Relaxed surfaces of Zr3B2P8O24F10 (P-1)

Miller indices refer to the conventional cell with roughly a = 6.8 Å, b = 5.1 Å, c = 18.5 Å, alpha = 82.2°, beta = 93.3°, gamma = 91.5°. A slab's termination, or an adsorbate's site, needn't be the most stable one. Unless it was free, the lattice is the bulk crystal's, which may come from another functional.

A (100) slab (4 B, 20 F, 48 O, 16 P and 6 Zr atoms), relaxed in r2SCAN+rVV10:
94
Lattice="5.1092 0 0 2.5866 18.2937 0 0 0 29.0083" pbc="T T F"
F 2.601 7.012 7.403
F 5.08 2.825 7.99
F 5.088 16.865 8.146
P 2.618 7.439 8.882
F 2.841 11.032 8.876
O 1.306 8.212 9.017
O 3.911 8.253 8.977
P 5.04 2.917 9.525
O 2.668 6.175 9.7
P 5.079 16.748 9.679
B 5.149 8.353 9.832
O 3.614 3.257 9.898
O 0.865 4.042 9.909
O 6.285 12.503 9.9
O 0.377 1.568 10.039
O 5.524 15.337 9.993
P 2.539 11.899 10.099
O 3.661 17.022 10.125
O 3.586 12.989 10.158
O 6.029 17.808 10.191
F 5.161 9.595 10.402
O 5.095 7.277 10.808
Zr 2.504 4.596 11.038
Zr 5.195 13.689 11.209
O 2.605 11.021 11.32
Zr 7.669 18.291 11.344
F 2.546 8.682 11.6
O 4.092 5.374 12.061
P 5.159 6.444 12.06
B 2.551 9.894 12.232
O 1.402 5.826 12.273
O 2.18 3.043 12.382
O 5.031 12.045 12.449
O 6.815 14.186 12.392
O 1.576 0.585 12.486
O 3.97 1.276 12.536
O 4.077 14.922 12.46
O 7.348 16.653 12.583
P 2.552 1.668 12.883
P 2.666 15.236 12.899
O 6.391 9.986 13.048
O 3.785 9.952 13.093
P 5.081 10.753 13.221
F 4.896 7.356 13.26
F 2.406 7.537 14.299
F 2.488 1.75 14.423
F 2.647 15.126 14.439
F 4.865 3.542 14.57
F 5.025 16.918 14.586
F 5.107 11.131 14.709
F 2.616 11.311 15.748
P 2.431 7.914 15.787
O 3.727 8.715 15.915
O 6.231 8.682 15.96
P 4.847 3.432 16.109
P 4.961 16.999 16.125
O 5.274 2.015 16.425
O 3.436 3.745 16.548
O 3.543 17.392 16.472
O 5.936 18.083 16.523
O 0.698 4.482 16.616
O 2.481 6.623 16.559
O 5.333 15.624 16.626
O 6.111 12.842 16.735
B 4.962 8.774 16.776
P 2.354 12.223 16.949
O 3.421 13.293 16.947
F 4.967 9.986 17.408
Zr 4.953 0.377 17.664
O 4.908 7.647 17.688
Zr 2.318 4.979 17.799
Zr 5.009 14.071 17.971
O 2.418 11.39 18.2
F 2.352 9.072 18.607
O 1.484 0.86 18.817
O 3.852 1.645 18.883
O 3.927 5.679 18.85
P 4.974 6.768 18.91
O 1.988 3.331 19.015
O 7.136 17.1 18.97
O 1.228 6.165 19.108
O 6.648 14.626 19.099
O 3.898 15.41 19.111
B 2.364 10.314 19.177
P 2.434 1.919 19.329
O 4.844 12.492 19.308
P 2.472 15.751 19.483
O 3.602 10.415 20.031
O 6.206 10.456 19.991
F 4.672 7.636 20.132
P 4.895 11.228 20.127
F 2.424 1.802 20.862
F 2.433 15.843 21.018
F 4.911 11.655 21.605

A (10-1) slab (4 B, 20 F, 48 O, 16 P and 6 Zr atoms), relaxed in r2SCAN+rVV10:
94
Lattice="5.1092 0 0 -2.3395 19.1506 0 0 0 30.7295" pbc="T T F"
F 2.873 11.162 7.518
F 2.539 8.252 8.908
P 2.538 11.611 8.942
O 1.162 12.22 8.924
F -0.004 16.839 8.877
O -1.536 12.626 9.365
O 2.598 10.402 9.847
B 2.553 8.955 10.055
O 0.428 14.774 10.096
F 4.886 1.779 10.316
P -0.025 16.206 10.277
Zr 0.082 12.8 10.617
O 1.283 8.65 10.831
O 3.803 8.601 10.838
O -1.447 16.306 10.779
O -0.065 10.788 11.09
O 0.918 17.026 11.129
F 2.422 5.799 11.226
P -0.021 9.292 11.299
O -2.146 18.99 11.731
P 4.85 1.281 11.769
O 1.691 12.829 11.904
O 3.424 1.445 12.247
O -1.043 13.472 12.226
Zr 2.562 17.055 12.371
O 0.672 2.177 12.554
P 2.656 13.634 12.745
P 2.44 5.691 12.758
F -0.007 9.066 12.817
O 2.242 15.075 12.934
O 2.489 4.223 13.096
O 3.736 6.412 13.134
O 1.13 6.366 13.162
O -0.946 17.184 13.649
Zr 2.318 2.285 13.795
F 2.619 8.942 13.896
B -0.139 6.202 13.972
O 1.449 17.802 13.952
F 2.631 13 14.15
P 0.032 18.038 14.422
O 1.998 0.349 14.479
O -0.188 4.847 14.493
F -0.089 14.667 14.849
O 3.902 2.646 15.039
F -0.133 7.155 14.952
P 2.355 9.406 15.33
O 1.005 10.068 15.333
O 1.215 2.985 15.397
P -0.135 3.647 15.399
O 3.428 10.407 15.69
F 2.353 5.898 15.777
F -0.03 17.537 15.881
O 2.408 8.206 16.237
O 0.222 12.704 16.25
P -0.151 14.166 16.307
F 4.699 0.054 16.579
F -0.399 4.111 16.834
B 2.359 6.851 16.758
O -1.568 14.401 16.777
Zr -0.098 10.768 16.934
O 0.827 15.019 17.081
O 3.593 6.641 17.595
O 1.091 6.687 17.567
O -0.268 8.83 17.633
O 2.748 17.128 17.795
F 2.227 3.987 17.913
P -0.22 7.362 17.972
P 2.334 18.57 17.985
O 1.549 10.876 18.176
Zr 2.428 15.148 18.358
O -1.204 11.608 18.482
O 0.924 18.732 18.504
O 0.529 0.224 18.825
P 2.48 11.772 18.96
O 2.027 13.214 18.999
P 2.242 3.761 19.43
F -0.202 7.255 19.504
O 2.285 2.266 19.64
O -1.037 15.178 19.6
O 0.938 4.403 19.899
O 3.526 4.452 19.892
O 1.328 15.897 19.951
Zr 2.138 0.253 20.112
F 2.443 11.274 20.414
P -0.094 15.998 20.453
O -0.547 17.43 20.633
B -0.333 4.098 20.674
O 4.732 2.651 20.883
O 3.756 0.427 21.364
O 1.058 0.833 21.806
P 4.792 1.443 21.788
F -0.319 4.801 21.822
F -0.115 15.365 21.852
F 4.456 1.892 23.212

A (001) slab (2 B, 10 F, 24 O, 8 P and 3 Zr atoms), relaxed in r2SCAN+rVV10:
47
Lattice="5.1092 0 0 -0.1831 6.7648 0 0 0 34.2481" pbc="T T F"
F 0.03 0.697 7.628
O 3.713 5.713 8.548
O 1.121 5.781 8.612
B -0.163 6.589 8.646
P 2.425 5.436 9.32
F 2.384 3.901 9.408
O 5.044 0.479 9.956
F 4.859 2.917 10.295
O 2.488 5.953 10.743
P 0.072 1.58 10.974
O 1.471 1.685 11.516
O 4.171 1.377 12.08
Zr 2.539 0.209 12.536
O 0.74 5.758 12.952
O 3.475 5.65 13.682
F 4.953 3.719 13.953
P 4.897 5.258 14.016
O 2.15 1.308 14.25
O 0.201 5.633 15.421
P 2.571 1.697 15.646
F 2.514 3.239 15.689
O 3.998 1.31 15.961
O 1.62 1.207 16.716
Zr 0 0 17.124
O 3.306 5.558 17.532
O 0.929 5.455 18.288
F 2.412 3.526 18.56
P 2.355 5.067 18.602
O 4.725 1.132 18.827
O 2.777 5.457 19.998
P 0.029 1.506 20.232
F -0.027 3.046 20.295
O 1.451 1.114 20.566
O 4.186 1.007 21.297
Zr 2.387 6.556 21.712
O 0.756 5.388 22.168
O 3.455 5.08 22.732
P 4.854 5.185 23.274
O 2.439 0.812 23.505
F 0.067 3.847 23.953
O -0.118 6.285 24.292
F 2.542 2.863 24.84
P 2.502 1.329 24.929
B 5.089 0.176 25.602
O 3.805 0.984 25.636
O 1.213 1.051 25.701
F 4.896 6.068 26.62
